Relaxed surfaces of AlCSiN (P3m1)

Miller indices refer to the conventional cell with roughly a = 3.1 Å, c = 5.0 Å. A slab's termination, or an adsorbate's site, needn't be the most stable one. Unless it was free, the lattice is the bulk crystal's, which may come from another functional.

A (10-10) slab (6 Al, 6 C, 6 N and 6 Si atoms), relaxed in r2SCAN with the first 8 atoms held:
24
Lattice="3.0908 0 0 0 5.0218 0 0 0 28.1958" pbc="T T F"
C 1.545 1.968 12.313
Al 1.545 4.986 12.313
Si 0 2.529 13.206
N 0 4.337 13.206
C 0 1.968 14.99
Al 0 4.986 14.99
Si 1.545 2.529 15.882
N 1.545 4.337 15.882
C 1.545 1.907 7.023
Al 1.545 0.027 7.112
Si 0 2.476 7.78
N 0 4.296 7.832
C 0 1.97 9.649
Al 0 4.991 9.64
Si 1.545 2.525 10.51
N 1.545 4.337 10.534
C 1.545 1.959 17.684
Al 1.545 4.974 17.669
Si 0 2.55 18.527
N 0 4.335 18.57
C 0 1.923 20.372
Al 0 4.974 20.421
Si 1.545 2.658 20.97
N 1.545 4.306 21.156

A (11-20) slab (7 Al, 7 C, 7 N and 7 Si atoms), relaxed in r2SCAN:
28
Lattice="5.0218 0 0 0 5.3534 0 0 0 23.1924" pbc="T T F"
C 1.922 3.583 6.94
N 4.272 1.81 7.019
Al 0.049 3.441 7.082
Si 2.621 1.995 7.227
Si 2.52 4.452 8.447
C 1.941 0.871 8.502
Al 4.972 0.868 8.463
N 4.328 4.452 8.484
C 1.974 3.571 10.044
Al 4.985 3.555 10.05
Si 2.529 1.785 10.067
N 4.334 1.764 10.05
C 1.961 0.879 11.596
Al 4.981 0.878 11.596
Si 2.53 4.448 11.596
N 4.338 4.447 11.596
Si 2.529 1.785 13.125
N 4.334 1.764 13.142
C 1.974 3.571 13.148
Al 4.985 3.555 13.142
C 1.941 0.871 14.691
Al 4.972 0.868 14.729
Si 2.52 4.452 14.745
N 4.328 4.452 14.709
Si 2.621 1.995 15.965
Al 0.049 3.441 16.111
N 4.272 1.81 16.173
C 1.922 3.583 16.253

A (10-13) slab (16 Al, 16 C, 16 N and 16 Si atoms), relaxed in r2SCAN with the first 28 atoms held:
64
Lattice="6.1816 0 0 1.5454 9.4711 0 0 0 24.3252" pbc="T T F"
N 3.091 7.988 9.912
N 6.182 7.988 9.912
Al 1.545 9.089 9.99
Al 4.636 9.089 9.99
C 1.545 2.95 10.269
C 4.636 2.95 10.269
Si 3.091 2.491 11.218
Si 6.182 2.491 11.218
N 1.545 5.719 11.332
N 4.636 5.719 11.332
Al 3.091 6.82 11.409
Al 6.182 6.82 11.409
C 3.091 0.68 11.688
C 6.182 0.68 11.688
Si 1.545 0.221 12.637
Si 4.636 0.221 12.637
N 3.091 3.449 12.751
N 6.182 3.449 12.751
Al 1.545 4.55 12.828
Al 4.636 4.55 12.828
C 3.091 7.882 13.107
C 6.182 7.882 13.107
Si 1.545 7.423 14.056
Si 4.636 7.423 14.056
N 1.545 1.18 14.17
N 4.636 1.18 14.17
Al 3.091 2.281 14.248
Al 6.182 2.281 14.248
N 1.543 3.172 7.109
N 4.639 3.164 7.099
Si 1.914 9.17 7.147
Si 4.272 9.172 7.143
Al 3.094 4.025 7.318
Al 6.179 4.036 7.322
C 1.531 7.49 7.486
C 4.65 7.491 7.487
Si 3.091 6.996 8.322
Si 6.181 7.042 8.354
N 3.089 0.831 8.461
N 6.184 0.83 8.461
Al 4.637 1.933 8.466
Al 1.545 1.978 8.504
C 3.091 5.236 8.876
C 6.181 5.256 8.874
Si 1.541 4.768 9.793
Si 4.64 4.764 9.794
C 1.565 5.61 14.563
C 4.617 5.63 14.582
Si 6.187 5.246 15.523
Si 3.085 5.131 15.58
N 1.55 8.348 15.551
N 4.63 8.468 15.648
Al 1.484 0.009 15.702
Al 4.696 0.001 15.71
C 6.179 3.503 15.926
C 3.09 3.254 16.061
Si 1.436 2.748 16.734
Si 4.743 2.747 16.735
Al 1.559 6.996 16.799
Al 4.622 7.002 16.789
N 3.092 6.141 17.027
N 6.18 6.212 17.004
C 0.725 1.126 17.145
C 5.455 1.126 17.145

A (0001) slab (3 Al, 3 C, 3 N and 3 Si atoms), relaxed in r2SCAN with the first 4 atoms held:
12
Lattice="3.0908 0 0 -1.5454 2.6767 0 0 0 26.9822" pbc="T T F"
C 0 1.784 11.982
Si 1.545 0.892 12.543
N 1.545 0.892 14.351
Al 0 1.784 15
C 0 1.784 7.128
Si 1.545 0.892 7.503
N 1.545 0.892 9.35
Al 0 1.784 9.958
C 0 1.784 17.024
Si 1.545 0.892 17.563
N 1.545 0.892 19.393
Al 0 1.784 20.053
